Relaxed point defects in InGa2AlO6 (C2/c)

Each is one defect in a periodic cell, named by the atoms that it adds and removes. Nearby atoms may have rearranged, and its site needn't be the most stable one. Unless it was free, the lattice is the bulk crystal's, which may come from another functional.

One interstitial O atom (Al8Ga16In8O49, charge -2), loosely relaxed in r2SCAN:
81
Lattice="-8.6807 0 -5.201 0.7476 -8.9911 -5.1961 -0.7476 -8.9911 5.1961" pbc="T T T"
O -7.348 -11.281 -7.363
O -7.045 -5.332 -7.176
O -7.394 -8.031 -7.048
Ga -5.557 -8.067 -6.726
Al -8.479 -15.465 -6.467
Al -3.843 -10.914 -6.534
Al -8.465 -6.48 -6.498
Ga -6.78 -12.606 -6.251
Ga -2.055 -8.161 -6.265
Ga -6.805 -3.717 -6.271
O -4.941 -12.492 -5.962
O -5.261 -9.722 -5.964
O -4.883 -6.802 -5.619
O -7.725 -15.617 -4.784
O -3.303 -10.709 -4.757
O -7.691 -6.648 -4.786
O -7.511 -12.708 -4.519
O -2.753 -8.055 -4.536
O -3.004 -5.378 -4.489
O -7.465 -3.695 -4.504
O -7.7 -9.906 -4.434
O -7.716 -0.872 -4.438
Ga -5.815 -9.828 -4.178
In -4.064 -12.485 -3.932
In 0.508 -8.116 -3.886
Al -4.143 -6.911 -3.903
In -4.324 -3.672 -3.944
Al -8.844 -2.484 -3.852
Ga -7.028 -14.327 -3.705
Ga -7.201 -5.338 -3.618
O -5.144 -14.355 -3.454
Ga -2.509 -9.622 -3.549
O -5.585 -17.094 -3.259
O -0.67 -9.865 -3.261
O -5.444 -8.208 -3.322
O -5.358 -5.423 -3.269
O -0.573 -12.762 -3.146
O -5.294 -2.019 -3.053
O -5.322 -11.112 -2.967
O -0.571 -6.589 -2.975
O -3.379 -15.883 -2.238
O -8.115 -11.383 -2.177
O -3.408 -6.858 -2.233
O -3.386 -3.409 -2.082
O -3.278 -12.564 -1.931
O -8.045 -8.076 -1.883
O -7.886 -5.254 -1.875
O -3.193 -0.792 -1.881
O -3.261 -9.671 -1.846
Ga -6.19 -8.155 -1.604
Ga -1.452 -12.678 -1.524
In -4.446 -14.314 -1.358
Al -4.537 -10.961 -1.29
In -9.209 -9.845 -1.281
Ga -1.683 -3.644 -1.346
In 0.132 -9.811 -1.245
In -4.372 -5.306 -1.184
O -5.707 -12.608 -0.798
Ga -2.957 -8.011 -0.812
O -0.962 -17.056 -0.732
O -5.961 -9.807 -0.724
O -1.055 -8.076 -0.651
O -0.94 -5.222 -0.656
O -1.157 -14.275 -0.594
O -5.664 -6.875 -0.436
O -0.924 -11.386 -0.349
O -0.925 -2.326 -0.323
O -3.141 -4.127 0.225
O -3.761 -11.312 0.344
O -3.305 -6.495 0.41
O -3.955 -8.709 0.701
Ga -6.605 -9.712 1.027
Ga -1.919 -5.335 1
Ga -1.935 -14.246 1.138
Al -4.83 -7.168 1.249
In -0.221 -8.132 1.326
Al -0.196 -11.508 1.352
Ga -3.223 -10.1 1.6
O -1.379 -9.936 1.91
O -1.532 -12.677 2.043
O -1.24 -6.559 2.243

One interstitial O atom (Al8Ga16In8O49), loosely relaxed in r2SCAN:
81
Lattice="-8.6807 0 -5.201 0.7476 -8.9911 -5.1961 -0.7476 -8.9911 5.1961" pbc="T T T"
In -8.085 -8.106 -9.124
O -7.279 -11.269 -7.386
O -7.149 -5.262 -7.159
O -7.323 -8.048 -7.081
Ga -5.488 -8.171 -6.755
Al -8.481 -15.468 -6.515
Al -3.786 -10.986 -6.531
Al -8.462 -6.5 -6.531
Ga -6.79 -12.614 -6.256
Ga -2.073 -8.143 -6.301
Ga -6.781 -3.654 -6.275
O -4.954 -12.567 -5.917
O -5.13 -9.786 -5.925
O -4.899 -6.876 -5.627
O -7.735 -15.575 -4.825
O -3.1 -10.999 -4.841
O -7.73 -6.605 -4.825
O -7.577 -12.687 -4.556
O -2.804 -8.169 -4.573
O -7.651 -9.923 -4.486
O -2.977 -5.416 -4.488
O -7.521 -3.668 -4.548
O -7.647 -0.885 -4.501
Ga -5.792 -9.903 -4.178
O -1.599 -12.923 -3.86
In -3.967 -12.671 -3.923
Al -8.864 -11.464 -3.874
In -8.777 -8.17 -3.915
Al -4.159 -7.002 -3.937
In -4.115 -3.663 -3.908
Al -8.733 -2.365 -3.911
Ga -7.145 -14.278 -3.686
Ga -2.418 -9.772 -3.703
Ga -7.202 -5.288 -3.687
O -5.316 -14.394 -3.359
O -5.354 -5.424 -3.382
O -5.494 -17.211 -3.284
O -0.579 -9.832 -3.343
O -5.467 -8.264 -3.317
O -0.522 -12.46 -2.971
O -5.242 -11.202 -3.031
O -0.559 -6.633 -3.003
O -5.257 -2.142 -3.031
O -3.403 -15.852 -2.261
O -8.103 -11.334 -2.199
O -3.446 -6.884 -2.23
O -3.173 -9.798 -1.978
O -3.183 -0.777 -1.973
O -8.059 -8.075 -1.893
O -7.907 -5.24 -1.95
O -3.351 -12.573 -1.823
O -3.365 -3.594 -1.849
Ga -6.221 -8.232 -1.604
Ga -1.534 -3.668 -1.465
Ga -1.562 -12.625 -1.378
In -4.665 -5.381 -1.367
In -4.543 -14.343 -1.331
Al -4.514 -11.036 -1.331
In 0.175 -9.816 -1.302
Ga -2.844 -8.182 -1.101
O -0.98 -17.037 -0.746
O -5.698 -12.581 -0.729
O -5.832 -9.821 -0.707
O -1.007 -8.063 -0.708
O -1.119 -5.335 -0.727
O -1.15 -14.268 -0.643
O -5.743 -6.935 -0.447
O -0.913 -2.349 -0.363
O -0.953 -11.292 -0.334
O -3.756 -11.128 0.375
O -3.588 -8.235 0.624
O -3.845 -5.614 0.566
Ga -2.018 -5.68 0.866
Ga -6.549 -9.83 1.022
Ga -1.894 -14.312 1.096
Al -4.958 -7.016 1.24
Ga -3.176 -9.829 1.507
O -1.344 -9.891 1.873
O -1.531 -12.69 1.973
O -1.275 -6.646 2.177
In -0.584 -9.817 3.884

One interstitial O atom (Al8Ga16In8O49, charge +2), loosely relaxed in r2SCAN:
81
Lattice="-8.6807 0 -5.201 0.7476 -8.9911 -5.1961 -0.7476 -8.9911 5.1961" pbc="T T T"
In -8.096 -8.18 -9.074
O -7.276 -11.31 -7.315
O -7.31 -8.11 -7.055
O -7.188 -5.317 -7.129
Ga -5.461 -8.168 -6.756
Al -3.857 -10.994 -6.669
Al -8.469 -15.494 -6.504
Al -8.489 -6.541 -6.49
Ga -2.094 -8.19 -6.299
Ga -6.792 -12.665 -6.205
Ga -6.8 -3.726 -6.246
O -4.915 -12.508 -5.905
O -5.034 -9.779 -5.863
O -4.919 -6.863 -5.617
O -2.884 -10.945 -4.904
O -7.756 -15.653 -4.802
O -1.736 -11.806 -4.789
O -7.747 -6.627 -4.793
O -2.833 -8.167 -4.559
O -7.511 -12.718 -4.475
O -2.984 -5.43 -4.5
O -7.572 -3.727 -4.54
O -7.75 -1.018 -4.517
O -7.688 -9.936 -4.419
Ga -5.849 -9.783 -4.168
In -4.161 -3.666 -3.972
In -4.26 -12.719 -3.886
In -8.864 -8.151 -3.9
Al -4.18 -6.951 -3.919
Al -8.749 -2.526 -3.754
Ga -7.198 -14.369 -3.647
Ga -7.184 -5.341 -3.642
Ga -2.41 -9.607 -3.527
O -5.519 -17.238 -3.305
O -5.356 -14.466 -3.332
O -0.603 -9.951 -3.29
O -5.477 -8.188 -3.283
O -5.336 -5.404 -3.347
O -0.541 -12.83 -3.135
O -5.171 -11.069 -3.07
O -5.341 -2.168 -3.1
O -0.579 -6.682 -2.987
O -3.418 -15.884 -2.227
O -3.394 -6.837 -2.219
O -8.311 -11.444 -2.108
O -3.238 -0.804 -1.995
O -3.317 -12.567 -1.94
O -3.199 -9.721 -1.89
O -8.058 -8.06 -1.871
O -7.86 -5.287 -1.892
O -3.384 -3.565 -1.942
Ga -1.558 -3.839 -1.69
Ga -6.212 -8.14 -1.563
Ga -1.494 -12.698 -1.522
In -4.506 -14.361 -1.322
Al -4.518 -10.98 -1.328
In -9.229 -9.782 -1.333
In -4.54 -5.334 -1.318
In 0.18 -9.844 -1.246
Ga -2.837 -8.088 -1.024
O -5.702 -12.575 -0.81
O -1.01 -17.135 -0.704
O -1.14 -14.324 -0.675
O -5.888 -9.785 -0.731
O -0.991 -8.075 -0.714
O -1.144 -5.301 -0.661
O -0.918 -11.396 -0.391
O -5.638 -6.86 -0.409
O -1.237 -2.432 -0.355
O -3.788 -11.124 0.355
O -3.584 -8.201 0.669
O -3.716 -5.37 0.722
Ga -1.888 -14.421 1.019
Ga -6.625 -9.835 0.981
Ga -1.87 -5.352 1.09
Al -0.211 -11.518 1.308
Al -4.927 -7.019 1.289
Ga -3.205 -9.833 1.493
O -1.534 -12.777 1.856
O -1.376 -9.939 1.875
O -1.312 -6.664 2.219

One interstitial O atom (Al8Ga16In8O49, charge -1, atomic moments summing to 0.9 μB), loosely relaxed in r2SCAN:
81
Lattice="-8.6807 0 -5.201 0.7476 -8.9911 -5.1961 -0.7476 -8.9911 5.1961" pbc="T T T"
O -7.347 -11.27 -7.375
O -7.071 -5.308 -7.167
O -7.373 -8.04 -7.045
Ga -5.537 -8.098 -6.715
Al -8.472 -15.469 -6.471
Al -3.799 -10.941 -6.513
Al -8.46 -6.479 -6.5
Ga -6.796 -12.599 -6.265
Ga -2.072 -8.156 -6.252
Ga -6.799 -3.688 -6.27
O -4.959 -12.503 -5.956
O -5.173 -9.722 -5.896
O -4.9 -6.806 -5.611
O -7.728 -15.615 -4.788
O -3.145 -10.882 -4.784
O -7.706 -6.628 -4.787
O -7.5 -12.693 -4.521
O -7.706 -9.893 -4.453
O -2.806 -8.114 -4.533
O -2.987 -5.387 -4.493
O -7.484 -3.685 -4.517
O -7.725 -0.891 -4.453
Ga -5.857 -9.776 -4.157
In -4.184 -12.5 -3.901
Al -8.863 -11.495 -3.871
In 0.524 -8.121 -3.882
Al -4.152 -6.924 -3.905
In -4.254 -3.657 -3.932
Al -8.851 -2.471 -3.868
Ga -7.069 -14.32 -3.696
Ga -2.496 -9.693 -3.584
Ga -7.181 -5.317 -3.637
O -5.193 -14.38 -3.424
O -5.573 -17.145 -3.253
O -0.653 -9.873 -3.283
O -5.481 -8.171 -3.287
O -5.343 -5.399 -3.296
O -0.603 -12.735 -3.168
O -5.316 -11.047 -2.963
O -0.567 -6.596 -2.98
O -5.281 -2.057 -3.022
O -3.401 -15.88 -2.223
O -8.121 -11.363 -2.184
O -3.414 -6.828 -2.231
O -3.356 -3.457 -2.011
O -3.314 -12.543 -1.913
O -3.236 -9.68 -1.871
O -8.057 -8.081 -1.861
O -7.88 -5.252 -1.895
O -3.197 -0.776 -1.906
Ga -6.215 -8.155 -1.559
Ga -1.486 -12.663 -1.536
Ga -1.582 -3.656 -1.469
In -4.47 -14.312 -1.343
Al -4.525 -10.947 -1.282
In 0.116 -9.808 -1.266
In -4.466 -5.302 -1.238
Ga -2.917 -8.02 -0.907
O -5.703 -12.583 -0.78
O -0.98 -17.055 -0.717
O -5.919 -9.787 -0.675
O -1.043 -8.053 -0.661
O -0.971 -5.222 -0.666
O -1.145 -14.266 -0.628
O -0.924 -11.38 -0.365
O -5.667 -6.861 -0.412
O -0.949 -2.355 -0.349
O -3.309 -4.356 0.339
O -3.756 -11.241 0.366
O -3.3 -6.451 0.47
O -3.846 -8.574 0.672
Ga -1.827 -5.317 1.034
Ga -1.908 -14.277 1.096
Ga -6.632 -9.77 1.054
In -0.2 -8.127 1.326
Al -4.887 -7.134 1.281
Ga -3.204 -10.016 1.589
O -1.367 -9.927 1.898
O -1.507 -12.691 1.984
O -1.242 -6.578 2.248
In -0.566 -9.844 3.917

One interstitial O atom (Al8Ga16In8O49, charge +1, atomic moments summing to 0.9 μB), loosely relaxed in r2SCAN:
81
Lattice="-8.6807 0 -5.201 0.7476 -8.9911 -5.1961 -0.7476 -8.9911 5.1961" pbc="T T T"
In -8.093 -8.147 -9.086
O -7.312 -11.33 -7.372
O -7.309 -8.067 -7.06
O -7.179 -5.28 -7.121
Ga -5.47 -8.136 -6.75
Al -3.857 -10.976 -6.642
Al -8.478 -15.495 -6.495
In -8.472 -9.831 -6.471
Al -8.495 -6.508 -6.485
Ga -2.072 -8.168 -6.282
Ga -6.779 -3.675 -6.257
Ga -6.794 -12.656 -6.238
O -4.924 -12.511 -5.897
O -5.088 -9.76 -5.889
O -4.91 -6.847 -5.598
O -3.085 -10.807 -4.879
O -7.737 -15.626 -4.801
O -7.746 -6.613 -4.788
O -7.514 -12.705 -4.509
O -2.136 -11.778 -4.493
O -7.674 -9.915 -4.453
O -2.812 -8.123 -4.546
O -2.974 -5.4 -4.467
O -7.501 -3.71 -4.533
O -7.695 -0.943 -4.483
Ga -5.838 -9.8 -4.159
In -4.248 -12.737 -3.873
In -8.852 -8.148 -3.889
Al -4.169 -6.944 -3.9
In -4.143 -3.654 -3.936
Al -8.793 -2.516 -3.859
Ga -7.201 -14.334 -3.646
Ga -7.17 -5.323 -3.648
Ga -2.397 -9.588 -3.532
O -5.485 -17.211 -3.282
O -5.361 -14.454 -3.31
O -0.594 -9.888 -3.291
O -5.464 -8.199 -3.276
O -5.321 -5.404 -3.32
O -0.568 -12.821 -3.17
O -5.313 -2.145 -3.08
O -5.193 -11.095 -3.047
O -0.563 -6.64 -2.984
O -3.408 -15.864 -2.206
O -8.136 -11.368 -2.18
O -3.389 -6.847 -2.203
O -3.224 -0.783 -1.974
O -3.312 -12.571 -1.916
O -3.192 -9.724 -1.893
O -8.054 -8.072 -1.864
O -7.868 -5.287 -1.906
O -3.369 -3.533 -1.886
Ga -6.213 -8.144 -1.555
Ga -1.474 -12.677 -1.534
Ga -1.525 -3.703 -1.549
In -4.496 -14.343 -1.292
Al -4.506 -10.987 -1.314
In -9.237 -9.83 -1.302
In -4.509 -5.327 -1.298
Ga -2.826 -8.101 -1.011
O -5.677 -12.561 -0.778
O -0.989 -17.097 -0.712
O -5.842 -9.77 -0.704
O -0.983 -8.067 -0.707
O -1.162 -5.294 -0.655
O -1.135 -14.29 -0.649
O -0.911 -11.373 -0.393
O -5.634 -6.858 -0.406
O -0.952 -2.401 -0.366
O -3.765 -11.12 0.375
O -3.571 -8.209 0.683
O -3.733 -5.437 0.744
Ga -6.595 -9.807 1.003
Ga -1.879 -14.338 1.068
Ga -1.876 -5.351 1.084
Al -0.188 -11.491 1.311
Al -4.903 -7.003 1.296
Ga -3.183 -9.833 1.518
O -1.514 -12.72 1.942
O -1.353 -9.927 1.878
O -1.312 -6.655 2.222
